Relaxed surfaces of Ba3MgTa2O9 (P-3m1)

Miller indices refer to the conventional cell with roughly a = 5.8 Å, c = 7.1 Å. A slab's termination, or an adsorbate's site, needn't be the most stable one. Unless it was free, the lattice is the bulk crystal's, which may come from another functional.

A (10-12) slab (12 Ba, 4 Mg, 36 O and 8 Ta atoms), relaxed in r2SCAN:
60
Lattice="5.7809 0 0 0 12.2763 0 0 0 27.3865" pbc="T T F"
O 2.939 10.415 7.521
Ba 0.048 5.521 8.49
O 2.939 5.679 8.504
Ta 2.938 11.872 8.613
O 1.417 0.642 8.824
O 4.46 0.64 8.827
Ba 2.939 8.307 9.267
O 0.049 7.985 9.357
Mg 0.048 2.014 9.488
O 1.483 3.537 9.792
O 4.394 3.536 9.793
Ta 2.939 4.757 10.137
O 2.937 10.972 10.261
Ba 0.048 10.941 10.41
O 1.5 6.117 10.841
O 4.382 6.115 10.84
Ba 2.94 1.471 11.33
Ta 0.049 7.576 11.277
O 0.05 1.38 11.388
O 1.456 8.857 11.661
O 4.422 8.857 11.66
O 2.939 4.053 12.236
Ba 0.049 4.162 12.236
Mg 2.939 10.231 12.296
O 1.444 11.667 12.75
O 4.435 11.667 12.748
O 0.049 6.884 13.142
Ta 0.049 0.645 13.198
Ba 2.939 6.884 13.176
O 1.494 2.068 13.694
O 4.384 2.068 13.693
Ta 2.94 3.491 14.189
Ba 0.049 9.529 14.211
O 2.94 9.529 14.245
O 1.544 4.745 14.638
O 4.334 4.746 14.637
Mg 0.048 6.181 15.09
O 0.049 0.083 15.15
Ba 2.939 12.25 15.151
O 1.531 7.555 15.726
O 4.347 7.555 15.725
O 2.941 2.756 15.998
Ba 0.049 2.665 16.057
Ta 2.939 8.836 16.109
O 1.492 10.297 16.546
O 4.39 10.295 16.546
Ba 2.938 5.471 16.976
O 0.046 5.441 17.126
Ta 0.048 11.655 17.249
O 1.503 0.6 17.594
O 4.374 0.599 17.594
Mg 2.939 2.122 17.899
O 2.939 8.427 18.03
Ba 0.048 8.105 18.119
O 1.569 3.496 18.559
O 4.307 3.494 18.563
Ta 0.047 4.54 18.774
O 0.049 10.734 18.883
Ba 2.939 10.891 18.896
O 0.048 5.997 19.865

A (10-12) slab (12 Ba, 4 Mg, 36 O and 8 Ta atoms), relaxed in r2SCAN with the first 25 atoms held:
60
Lattice="5.7809 0 0 0 12.2763 0 0 0 27.8519" pbc="T T F"
O 0 0.026 11.779
Ba 2.89 0.026 11.779
Mg 0 6.164 11.779
O 1.491 7.587 12.296
O 4.29 7.587 12.296
O 2.89 2.765 12.665
Ta 2.89 8.853 12.685
Ba 0 2.769 12.762
O 1.445 10.261 13.227
O 4.336 10.261 13.227
Ba 2.89 5.476 13.693
O 0 5.481 13.79
Ta 0 11.669 13.77
O 1.4 0.659 14.159
O 4.381 0.659 14.159
Mg 2.89 2.081 14.676
Ba 0 8.219 14.676
O 2.89 8.219 14.676
O 1.4 3.503 15.193
O 4.381 3.503 15.193
Ta 0 4.77 15.581
O 0 10.958 15.561
Ba 2.89 10.962 15.658
O 1.445 6.178 16.124
O 4.336 6.178 16.124
Ba 2.89 1.59 8.026
O 0 1.641 8.074
O 2.89 3.974 8.89
Ba 0 4.342 9.02
Mg 2.89 10.586 9.213
O 1.409 11.72 9.245
O 4.372 11.72 9.245
Ta 0 0.715 9.727
O 0 6.875 9.77
Ba 2.89 6.733 9.978
O 1.468 2.011 10.336
O 4.313 2.011 10.336
O 2.89 9.442 10.71
Ba 0 9.387 10.847
Ta 2.89 3.454 10.877
O 1.485 4.73 11.211
O 4.296 4.73 11.211
O 2.89 1.384 16.606
Ba 0 1.335 16.675
Ta 2.89 7.643 16.829
O 1.43 8.854 17.032
O 4.351 8.854 17.032
O 0 4.028 17.544
Mg 0 10.344 17.485
Ba 2.89 4.221 17.799
O 1.511 11.673 17.98
O 4.27 11.673 17.98
Ta 2.89 0.692 18.333
O 2.89 6.864 18.479
Ba 0 6.737 18.851
O 1.457 1.945 19.003
O 4.324 1.945 19.003
Ta 0 3.414 19.38
O 1.312 4.588 19.879
O 4.469 4.588 19.879

A (10-13) slab (15 Ba, 5 Mg, 45 O and 10 Ta atoms), relaxed in r2SCAN with the first 28 atoms held:
75
Lattice="5.7809 0 0 2.8904 16.614 0 0 0 27.2527" pbc="T T F"
O 1.491 3.245 11.799
O 4.29 3.245 11.799
Ta 5.781 11.57 11.776
Ba 5.781 8.069 12.181
O 2.89 8.057 12.277
Mg 5.781 4.555 12.556
O 4.336 12.862 12.556
O 7.226 12.862 12.556
O 2.89 1.053 12.836
Ba 5.781 1.041 12.932
O 1.491 5.865 13.313
O 4.29 5.865 13.313
Ta 2.89 14.154 13.336
Ba 2.89 10.599 13.626
O 5.781 10.599 13.626
Ta 2.89 7.044 13.917
O 4.29 15.333 13.939
O 7.272 15.333 13.939
Ba 2.89 3.544 14.321
O 5.781 3.531 14.417
Mg 2.89 0.029 14.697
O 4.336 8.336 14.697
O 7.226 8.336 14.697
O 2.89 13.141 14.976
Ba 5.781 13.129 15.072
O 1.4 1.339 15.454
O 4.381 1.339 15.454
Ta 5.781 9.628 15.476
O 5.779 5.535 7.913
Ba 2.891 0.311 8.009
O 5.78 0.728 8.061
O 4.29 15.033 9.058
O 7.271 15.033 9.058
Ta 5.781 6.775 9.236
Ba 5.781 3.087 9.264
O 2.89 2.929 9.365
Ta 2.891 16.168 9.541
O 1.524 7.759 9.642
O 4.259 7.759 9.644
Ba 2.89 12.775 9.969
O 5.781 12.575 10.237
O 1.44 0.784 10.473
O 4.342 0.784 10.474
Mg 2.891 9.049 10.547
Ba 2.891 5.42 10.723
O 5.782 5.608 10.726
Ta 2.89 2.039 11.122
O 4.335 10.356 11.276
O 7.227 10.356 11.275
Ba 5.781 15.083 11.36
O 2.891 15.069 11.54
Ba 5.781 5.975 15.59
O 2.89 6.157 15.859
Ta 5.781 2.484 16.061
O 4.342 10.728 16.139
O 7.219 10.73 16.138
Ba 2.89 15.63 16.34
O 5.781 15.612 16.586
Mg 2.89 12.178 16.709
O 1.436 3.882 16.833
O 4.348 3.886 16.833
Ba 2.891 8.577 17.041
O 5.783 8.511 17.123
O 4.263 13.426 17.649
O 7.299 13.426 17.65
Ta 2.889 4.991 17.703
O 5.781 1.729 17.906
Ba 2.89 1.39 17.955
Ta 5.781 14.42 18.048
O 1.501 6.172 18.441
O 4.273 6.179 18.44
Mg 5.78 7.252 18.484
O 2.893 3.787 19.162
Ba 5.778 3.89 19.223
O 5.78 15.654 19.387

A (11-21) slab (12 Ba, 4 Mg, 36 O and 8 Ta atoms), relaxed in r2SCAN with the first 22 atoms held:
60
Lattice="9.158 0 0 3.6844 8.3842 0 0 0 27.363" pbc="T T F"
O 8.239 3.323 11.874
Ba 5.537 7.601 11.905
O 6.421 1.203 12.343
O 3.684 5.395 12.343
Mg 8.263 5.395 12.343
Ba 1.832 3.189 12.781
O 8.288 7.466 12.812
Ta 4.534 0.967 13.208
O 9.123 1.005 13.17
O 6.357 5.178 13.254
O 4.597 3.001 13.682
Ba 11.018 7.193 13.682
O 2.836 0.824 14.109
Ta 4.66 5.035 14.155
O 9.229 4.997 14.193
Ba 7.361 2.813 14.582
O 4.59 6.92 14.551
Mg 0.93 0.607 15.02
O 5.509 0.607 15.02
O 2.772 4.799 15.02
O 10.112 2.679 15.489
Ba 7.341 6.785 15.459
O 8.245 6.549 8.123
O 6.376 4.55 8.38
Ba 12.712 8.309 8.503
Ta 6.599 6.307 8.902
O 11.14 6.291 8.873
O 6.17 8.317 8.944
Ba 9.091 4.164 9.174
O 7.339 1.64 9.724
O 4.603 6.162 9.756
Mg 2.629 1.723 9.888
O 2.828 3.763 10.022
Ba 9.316 7.938 10.1
Ta 2.779 5.669 10.447
O 0.805 1.629 10.49
O 7.308 5.943 10.606
Ba 5.587 3.603 10.822
O 11.94 7.768 11.052
O 10.173 5.537 11.333
O 3.767 1.377 11.447
Ta 8.254 1.434 11.459
O 8.173 0.487 15.933
O 5.422 4.595 15.901
Ta 10.059 4.577 15.972
Ba 3.674 2.417 16.299
O 10.128 6.655 16.357
O 8.34 4.382 16.835
O 1.836 0.114 16.934
Ta 6.555 0.271 16.953
O 6.363 2.21 17.315
Ba 3.472 6.287 17.377
O 1.979 4.143 17.529
Mg 6.535 4.219 17.47
O 8.24 8.382 17.759
Ba 9.332 1.967 18.179
O 6.171 6.033 18.365
Ta 6.528 7.894 18.392
O 11.244 8.278 18.442
O 2.083 0.526 19.66
